Relaxed point defects in SiS2 (I-42d)

Each is one defect in a periodic cell, named by the atoms that it adds and removes. Nearby atoms may have rearranged, and its site needn't be the most stable one. Unless it was free, the lattice is the bulk crystal's, which may come from another functional.

Pd in place of one Si atom (PdS32Si15, charge -1, atomic moments summing to 0.7 μB), relaxed in r2SCAN:
48
Lattice="-11.111 0 0 0 -11.111 0 -5.5555 -5.5555 8.6937" pbc="T T T"
Si -5.56 -5.556 0.014
Si -5.547 -11.111 0.077
S -9.866 -9.581 0.935
S -1.25 -1.507 0.952
S -6.755 -6.957 1.1
S -1.222 -6.895 1.078
S -9.919 -4.22 1.086
S -4.361 -4.173 1.111
S -4.363 -9.746 1.216
S -6.742 -1.38 1.191
Si -11.074 -8.321 2.078
Si -11.172 -2.787 2.087
Si -5.557 -8.316 2.24
Si -5.554 -2.796 2.238
S -9.754 -12.683 3.163
S -12.468 -9.544 3.169
S -9.735 -7.096 3.246
S -4.142 -7.107 3.287
S -12.506 -4.02 3.257
S -6.963 -3.999 3.293
S -4.162 -12.74 3.353
S -6.956 -9.484 3.351
Si -13.807 -8.331 4.302
Si -8.415 -2.777 4.302
Si -8.364 -8.258 4.39
Si -13.871 -2.856 4.401
S -9.65 -4.161 5.344
S -7.199 -12.502 5.391
S -9.571 -9.69 5.438
S -3.917 -9.72 5.384
S -12.565 -6.963 5.358
S -12.665 -12.54 5.456
S -7.195 -6.848 5.5
S -3.918 -4.278 5.514
Si -13.874 -11.123 6.502
Si -8.36 -11.094 6.497
Si -13.773 -5.674 6.587
Si -8.432 -5.429 6.576
S -15.3 -12.315 7.544
S -6.934 -9.895 7.536
S -12.422 -15.469 7.619
S -9.718 -12.306 7.62
S -12.505 -9.912 7.619
S -9.759 -6.745 7.634
S -7.282 -15.258 7.745
S -14.897 -6.943 7.79
Pd -5.547 -5.553 8.361
Si -5.569 -11.108 8.651

Pd in place of one Si atom (PdS32Si15, charge +1, atomic moments summing to 0.7 μB), relaxed in r2SCAN:
48
Lattice="-11.111 0 0 0 -11.111 0 -5.5555 -5.5555 8.6937" pbc="T T T"
Si -5.562 -11.109 0.035
Si -5.577 -5.57 0.029
S -9.909 -9.66 0.998
S -1.207 -1.454 0.986
S -4.34 -9.761 1.148
S -6.766 -6.98 1.116
S -1.245 -6.938 1.071
S -9.895 -4.213 1.073
S -4.383 -4.166 1.108
S -6.794 -1.371 1.114
Si -11.159 -8.343 2.138
Si -11.086 -2.788 2.119
Si -5.536 -8.336 2.213
Si -5.596 -2.782 2.192
S -9.664 -7.188 3.144
S -12.589 -3.943 3.12
S -9.739 -12.652 3.199
S -12.484 -9.588 3.232
S -4.225 -12.678 3.305
S -6.888 -9.552 3.343
S -4.126 -7.125 3.267
S -6.983 -3.992 3.271
Si -13.848 -8.353 4.328
Si -8.399 -2.777 4.314
Si -2.809 -2.775 4.342
Si -8.327 -8.357 4.363
S -9.68 -4.17 5.324
S -12.683 -12.531 5.427
S -9.568 -9.731 5.424
S -3.957 -9.715 5.433
S -12.562 -6.975 5.358
S -7.185 -6.884 5.438
S -3.945 -4.252 5.421
S -7.187 -12.55 5.457
Si -13.888 -11.134 6.516
Si -8.369 -11.116 6.531
Si -13.743 -5.581 6.471
Si -8.487 -5.52 6.462
S -12.438 -15.432 7.589
S -7.224 -15.334 7.627
S -15.305 -12.343 7.571
S -9.737 -12.321 7.634
S -12.513 -9.931 7.619
S -6.948 -9.905 7.575
S -9.754 -6.776 7.624
S -14.964 -6.859 7.671
Pd -5.559 -5.548 8.422
Si -5.571 -11.126 8.662
